Relaxed structures: Pm-3n Nb3Pt(110) on R-3m LaSb5O12(10-14)

2 cells of Nb3Pt(110) on 1 of LaSb5O12(10-14), with [1-10] along [1-210]; the film is strained by −0.1% and −2.8% in the plane and +1.5% along its normal. The learned potential PET-MAD placed the film on the substrate, for up to three pairs of terminations. DFT then relaxed up to 6 Å on each side of the interface, with the rest of the substrate held and the rest of the film rigid, and the same atoms of each slab alone.

The interface (6 La, 48 Nb, 72 O, 16 Pt and 30 Sb atoms), relaxed in r2SCAN+rVV10:
172
Lattice="7.285 0 0 0 10.0328 0 0 0 50.4" pbc="T T F"
O 6.77 6.853 7.317
Sb 1.395 6.345 7.6
O 0.045 0.133 8.218
Sb 0.007 2.056 8.286
O 6.149 7.578 8.402
O 1.693 7.929 8.651
O 1.347 5.138 9.189
O 5.78 2.18 9.548
Sb 0.101 8.704 9.515
O 1.456 2.24 9.592
O 5.606 5.07 9.587
La 3.761 3.837 9.797
O 3.626 1.197 10.551
Sb 7.187 5.265 10.695
O 5.926 9.453 10.687
O 1.364 9.505 10.824
O 0.037 7.252 10.901
Sb 5.441 1.246 11.286
Sb 1.82 1.316 11.325
O 3.579 5.37 11.691
Sb 3.642 7.369 11.691
O 4.994 3.119 11.875
O 2.269 3.16 11.877
O 7.256 1.448 12.037
O 5.054 0.375 13.022
O 5.095 7.429 13.023
La 0.008 8.916 13.003
O 2.187 0.461 13.08
Sb 3.637 3.921 13.073
O 2.218 7.477 13.051
O 0 6.421 14.023
O 2.272 4.724 14.226
O 5.013 4.724 14.226
Sb 3.642 0.519 14.43
O 3.642 2.501 14.429
Sb 1.821 6.568 14.771
Sb 5.464 6.568 14.771
O 0 0.602 15.114
Sb 0 2.583 15.113
O 1.371 8.411 15.316
O 5.914 8.411 15.316
O 3.642 6.715 15.52
O 1.438 2.691 16.472
O 5.847 2.691 16.472
La 3.642 4.196 16.49
O 1.438 5.702 16.509
O 5.847 5.702 16.509
Sb 0 9.213 16.49
O 3.642 1.678 17.461
O 1.371 10.014 17.664
O 5.914 10.014 17.664
Sb 0 5.809 17.868
O 0 7.791 17.867
Sb 1.821 1.825 18.21
Sb 5.464 1.825 18.21
O 3.642 5.891 18.552
Sb 3.642 7.873 18.551
O 2.272 3.668 18.755
O 5.013 3.668 18.755
O 0 1.972 18.958
O 2.204 0.959 19.947
O 5.081 0.959 19.947
Sb 3.642 4.47 19.929
O 2.204 7.98 19.91
O 5.081 7.98 19.91
La 0 9.486 19.929
O 0 6.968 20.899
O 2.272 5.271 21.103
O 5.013 5.271 21.103
Sb 3.642 1.066 21.306
O 3.642 3.048 21.305
Sb 1.821 7.114 21.648
Sb 5.464 7.114 21.648
O 0 1.149 21.99
Sb 0 3.13 21.989
O 1.371 8.958 22.193
O 5.914 8.958 22.193
O 3.642 7.261 22.396
O 5.775 3.2 23.304
Sb 0.003 9.774 23.335
O 1.407 3.26 23.396
La 3.62 4.724 23.367
O 1.443 6.239 23.384
O 5.846 6.23 23.377
O 5.887 0.54 24.44
O 3.571 2.236 24.438
O 1.356 0.573 24.543
Sb 7.279 6.339 24.709
O 0.023 8.323 24.704
Sb 5.424 2.361 25.092
Sb 1.766 2.415 25.204
O 5.01 4.25 25.594
O 3.657 6.526 25.586
Sb 3.478 8.518 25.561
O 2.281 4.243 25.721
O 7.222 2.617 25.762
La 7.258 10.019 26.554
O 5.135 1.5 26.798
O 4.986 8.841 26.787
Sb 3.722 5.013 26.85
O 2.1 8.689 26.995
O 1.835 1.564 27.063
Sb 4.623 0.192 28.367
Sb 7.005 7.466 28.646
O 3.6 2.762 28.731
O 1.049 4.861 28.677
O 3.722 7.331 28.797
O 5.863 3.866 28.894
Nb 2.021 1.288 29.08
Nb 2.133 8.827 29.082
Nb 2.223 6.275 29.593
Nb 2.193 3.714 29.748
Nb 5.03 2.635 30.143
Nb 6.731 5.021 30.111
Nb 6.742 10.004 30.16
Nb 4.876 7.544 30.341
Pt 3.907 0.031 31.264
Pt 0.406 2.444 31.285
Pt 0.423 7.572 31.324
Pt 4.022 5.053 31.423
Nb 1.27 0.006 32.088
Nb 3.166 2.496 32.222
Nb 1.244 5.019 32.243
Nb 3.091 7.552 32.235
Nb 5.804 1.238 33.033
Nb 5.857 3.755 33.024
Nb 5.86 6.279 33.097
Nb 5.792 8.802 33.061
Nb 3.055 0.011 34.016
Nb 1.268 2.487 34.016
Nb 1.272 7.554 34.033
Nb 3.071 5.008 34.072
Pt 0.357 0.004 34.942
Pt 0.357 5.02 34.942
Pt 3.996 2.51 34.951
Pt 3.996 7.526 34.951
Nb 4.913 0 35.879
Nb 6.732 2.51 35.88
Nb 4.913 5.017 35.879
Nb 6.732 7.527 35.88
Nb 2.171 1.262 36.8
Nb 2.177 3.771 36.8
Nb 2.171 6.279 36.8
Nb 2.177 8.787 36.8
Nb 6.735 0 37.723
Nb 4.909 2.511 37.721
Nb 6.735 5.017 37.723
Nb 4.909 7.527 37.721
Pt 3.992 0.004 38.626
Pt 0.363 2.511 38.635
Pt 3.992 5.021 38.626
Pt 0.363 7.528 38.635
Nb 1.329 0.001 39.584
Nb 3.033 2.51 39.584
Nb 1.329 5.018 39.584
Nb 3.033 7.526 39.584
Nb 5.817 1.26 40.439
Nb 5.816 3.767 40.44
Nb 5.817 6.276 40.439
Nb 5.816 8.784 40.44
Nb 1.239 2.509 41.437
Nb 3.116 5.015 41.442
Nb 1.239 7.525 41.437
Nb 3.116 10.031 41.442
Pt 0.335 0.002 42.214
Pt 4.019 2.508 42.218
Pt 0.335 5.018 42.214
Pt 4.019 7.524 42.218
Nb 4.996 0.004 43.1
Nb 6.65 2.51 43.1
Nb 4.996 5.02 43.1
Nb 6.65 7.527 43.1

The strained slab of Pm-3n Nb3Pt(110) alone (48 Nb and 16 Pt atoms), relaxed in r2SCAN+rVV10:
64
Lattice="7.285 0 0 0 10.0328 0 0 0 26.88" pbc="T T F"
Nb 2.205 1.222 6.735
Nb 2.208 3.73 6.736
Nb 2.209 6.239 6.737
Nb 2.205 8.746 6.733
Nb 4.947 2.474 7.443
Nb 6.752 4.985 7.445
Nb 4.948 7.494 7.443
Nb 6.751 10.001 7.445
Pt 0.304 2.477 8.193
Pt 4.112 4.983 8.192
Pt 0.305 7.493 8.192
Pt 4.108 10 8.19
Nb 3.144 2.475 9.252
Nb 1.275 4.984 9.251
Nb 3.144 7.492 9.252
Nb 1.274 10 9.251
Nb 5.849 1.221 10.16
Nb 5.849 3.729 10.162
Nb 5.85 6.237 10.161
Nb 5.848 8.745 10.161
Nb 1.284 2.475 11.037
Nb 3.133 4.983 11.039
Nb 1.284 7.492 11.037
Nb 3.132 9.999 11.039
Pt 4.026 2.473 12.008
Pt 0.387 4.984 11.999
Pt 4.026 7.489 12.008
Pt 0.387 10 11.999
Nb 6.763 2.474 12.937
Nb 4.944 4.98 12.936
Nb 6.763 7.49 12.937
Nb 4.944 9.996 12.936
Nb 2.201 1.225 13.857
Nb 2.208 3.734 13.857
Nb 2.201 6.242 13.857
Nb 2.208 8.75 13.857
Nb 4.939 2.474 14.778
Nb 6.765 4.98 14.78
Nb 4.939 7.49 14.778
Nb 6.765 9.996 14.78
Pt 0.393 2.474 15.692
Pt 4.023 4.984 15.684
Pt 0.393 7.491 15.692
Pt 4.023 10 15.684
Nb 3.063 2.473 16.641
Nb 1.359 4.981 16.64
Nb 3.063 7.489 16.641
Nb 1.359 9.997 16.64
Nb 5.848 1.223 17.496
Nb 5.847 3.73 17.497
Nb 5.848 6.239 17.496
Nb 5.847 8.747 17.497
Nb 1.27 2.472 18.494
Nb 3.146 4.978 18.499
Nb 1.27 7.488 18.494
Nb 3.146 9.994 18.499
Pt 4.05 2.471 19.275
Pt 0.366 4.981 19.271
Pt 4.05 7.487 19.275
Pt 0.366 9.998 19.271
Nb 6.68 2.473 20.157
Nb 5.027 4.983 20.157
Nb 6.68 7.49 20.157
Nb 5.027 10 20.157

The interface (6 La, 48 Nb, 72 O, 16 Pt and 30 Sb atoms), relaxed in r2SCAN+rVV10:
172
Lattice="7.285 0 0 0 10.0328 0 0 0 50.4" pbc="T T F"
O 6.77 6.853 7.431
Sb 1.395 6.345 7.714
O 0.045 0.133 8.332
Sb 0.007 2.056 8.399
O 6.149 7.578 8.516
O 1.693 7.929 8.765
O 1.347 5.138 9.303
Sb 0.101 8.704 9.629
O 1.456 2.24 9.706
O 5.78 2.18 9.662
O 5.606 5.07 9.701
La 3.761 3.837 9.91
O 3.626 1.197 10.665
Sb 7.187 5.265 10.809
O 5.926 9.453 10.801
O 1.364 9.505 10.938
O 0.037 7.252 11.015
Sb 5.441 1.246 11.4
Sb 1.82 1.316 11.439
O 3.579 5.37 11.805
Sb 3.642 7.369 11.805
O 4.994 3.119 11.989
O 2.269 3.16 11.99
O 7.256 1.448 12.151
O 5.054 0.375 13.136
O 5.095 7.429 13.137
La 0.008 8.916 13.117
O 2.187 0.461 13.194
Sb 3.637 3.921 13.187
O 2.218 7.477 13.165
O 0 6.421 14.136
O 2.272 4.724 14.34
O 5.013 4.724 14.34
Sb 3.642 0.519 14.544
O 3.642 2.501 14.543
Sb 1.821 6.568 14.885
Sb 5.464 6.568 14.885
O 0 0.602 15.228
Sb 0 2.583 15.227
O 1.371 8.411 15.43
O 5.914 8.411 15.43
O 3.642 6.715 15.634
O 1.438 2.691 16.586
O 5.847 2.691 16.586
La 3.642 4.196 16.604
O 1.438 5.702 16.623
O 5.847 5.702 16.623
Sb 0 9.213 16.604
O 3.642 1.678 17.575
O 1.371 10.014 17.778
O 5.914 10.014 17.778
Sb 0 5.809 17.982
O 0 7.791 17.981
Sb 1.821 1.825 18.323
Sb 5.464 1.825 18.323
O 3.642 5.891 18.666
Sb 3.642 7.873 18.665
O 2.272 3.668 18.869
O 5.013 3.668 18.869
O 0 1.972 19.072
Sb 3.642 4.47 20.043
O 2.204 7.98 20.024
O 5.081 7.98 20.024
La 0 9.486 20.043
O 2.204 0.959 20.061
O 5.081 0.959 20.061
O 0 6.968 21.013
O 2.272 5.271 21.217
O 5.013 5.271 21.217
Sb 3.642 1.066 21.42
O 3.642 3.048 21.419
Sb 1.821 7.114 21.762
Sb 5.464 7.114 21.762
O 0 1.149 22.104
Sb 0 3.13 22.103
O 1.371 8.958 22.307
O 5.914 8.958 22.307
O 3.642 7.261 22.511
O 5.799 3.171 23.443
La 3.63 4.716 23.415
O 1.432 3.18 23.464
O 1.427 6.217 23.472
O 5.859 6.228 23.477
Sb 0.009 9.774 23.469
O 3.591 2.192 24.568
O 5.924 0.526 24.653
O 1.339 0.564 24.741
Sb 0.006 6.329 24.832
O 0.056 8.323 24.818
Sb 5.436 2.373 25.243
Sb 1.783 2.43 25.297
O 3.663 6.685 25.492
O 2.23 4.365 25.605
O 4.947 4.269 25.663
O 7.244 2.683 25.932
Sb 3.711 8.655 25.863
Sb 3.61 5.198 26.742
La 0.017 9.893 26.793
O 5.072 1.472 26.963
O 5.191 8.501 27.128
O 1.973 1.665 27.227
O 2.446 9.048 27.458
O 0.216 7.632 27.595
O 2.513 6.356 27.934
O 3.026 3.903 28.136
O 5.017 5.62 28.101
Sb 5.866 7.324 28.731
Nb 2.981 0.433 28.936
Sb 5.939 1.983 28.907
Nb 1.605 2.753 29.009
Nb 1.648 7.855 29.082
Nb 3.078 5.352 29.618
Pt 0.535 0.334 30.254
Pt 4.022 7.976 30.501
Pt 4.096 2.921 30.63
Pt 0.549 5.411 30.554
Nb 5.05 0.327 31.078
Nb 6.991 2.975 31.329
Nb 5.073 5.453 31.343
Nb 6.952 7.934 31.272
Nb 2.231 1.66 32.108
Nb 2.251 9.213 32.112
Nb 2.308 6.714 32.25
Nb 2.295 4.18 32.283
Nb 6.861 0.459 33.034
Nb 5.09 2.904 33.152
Nb 6.805 5.429 33.174
Nb 5.053 7.979 33.153
Pt 4.124 0.432 33.975
Pt 4.142 5.44 34.038
Pt 0.462 7.984 34.046
Pt 0.489 2.912 34.111
Nb 1.397 0.427 34.964
Nb 3.216 2.938 34.964
Nb 1.397 5.444 34.964
Nb 3.216 7.954 34.964
Nb 5.939 1.689 35.885
Nb 5.946 4.198 35.885
Nb 5.939 6.706 35.885
Nb 5.946 9.214 35.885
Nb 3.218 0.427 36.807
Nb 1.393 2.938 36.806
Nb 3.218 5.444 36.807
Nb 1.393 7.954 36.806
Pt 0.483 0.431 37.73
Pt 4.122 2.937 37.739
Pt 0.483 5.447 37.73
Pt 4.122 7.953 37.739
Nb 5.036 0.429 38.679
Nb 6.86 2.937 38.676
Nb 5.036 5.445 38.679
Nb 6.86 7.954 38.676
Nb 2.297 1.686 39.559
Nb 2.304 4.194 39.559
Nb 2.297 6.702 39.559
Nb 2.304 9.211 39.559
Nb 6.89 0.425 40.497
Nb 5.005 2.934 40.495
Nb 6.89 5.442 40.497
Nb 5.005 7.951 40.495
Pt 4.034 0.43 41.46
Pt 0.572 2.937 41.468
Pt 4.034 5.446 41.46
Pt 0.572 7.954 41.468
Nb 1.423 0.429 42.311
Nb 3.185 2.936 42.305
Nb 1.423 5.446 42.311
Nb 3.185 7.952 42.305
Nb 5.944 1.691 43.016
Nb 5.941 4.204 43.018
Nb 5.944 6.707 43.016
Nb 5.941 9.221 43.018

The strained slab of Pm-3n Nb3Pt(110) alone (48 Nb and 16 Pt atoms), relaxed in r2SCAN+rVV10:
64
Lattice="7.285 0 0 0 10.0328 0 0 0 26.88" pbc="T T F"
Nb 3.203 0.662 6.73
Nb 1.462 2.69 6.73
Nb 3.145 5.355 6.776
Nb 1.52 8.027 6.775
Pt 0.616 5.434 7.643
Pt 4.047 7.949 7.644
Pt 0.522 0.353 7.658
Pt 4.144 2.997 7.658
Nb 5.09 0.416 8.401
Nb 6.862 2.934 8.401
Nb 5.104 5.466 8.387
Nb 6.848 7.918 8.389
Nb 2.332 1.675 9.408
Nb 2.34 4.189 9.409
Nb 2.332 6.691 9.424
Nb 2.323 9.193 9.411
Nb 6.839 0.426 10.309
Nb 5.111 2.925 10.307
Nb 6.831 5.433 10.302
Nb 5.119 7.95 10.301
Pt 4.147 0.419 11.198
Pt 0.518 2.93 11.201
Pt 4.14 5.436 11.198
Pt 0.524 7.945 11.202
Nb 1.425 0.418 12.144
Nb 3.244 2.929 12.145
Nb 1.425 5.435 12.144
Nb 3.244 7.945 12.145
Nb 5.967 1.68 13.065
Nb 5.974 4.189 13.065
Nb 5.967 6.697 13.065
Nb 5.974 9.205 13.065
Nb 3.247 0.418 13.988
Nb 1.421 2.929 13.986
Nb 3.247 5.435 13.988
Nb 1.421 7.945 13.986
Pt 0.511 0.422 14.91
Pt 4.15 2.928 14.919
Pt 0.511 5.439 14.91
Pt 4.15 7.944 14.919
Nb 5.064 0.42 15.859
Nb 6.888 2.928 15.857
Nb 5.064 5.436 15.859
Nb 6.888 7.945 15.857
Nb 2.325 1.677 16.74
Nb 2.332 4.185 16.74
Nb 2.325 6.693 16.74
Nb 2.332 9.202 16.74
Nb 6.918 0.416 17.678
Nb 5.033 2.925 17.676
Nb 6.918 5.433 17.678
Nb 5.033 7.942 17.676
Pt 4.062 0.421 18.64
Pt 0.6 2.928 18.648
Pt 4.062 5.437 18.64
Pt 0.6 7.945 18.648
Nb 1.451 0.42 19.491
Nb 3.213 2.927 19.485
Nb 1.451 5.437 19.491
Nb 3.213 7.943 19.485
Nb 5.972 1.682 20.197
Nb 5.968 4.195 20.198
Nb 5.972 6.698 20.197
Nb 5.968 9.212 20.198
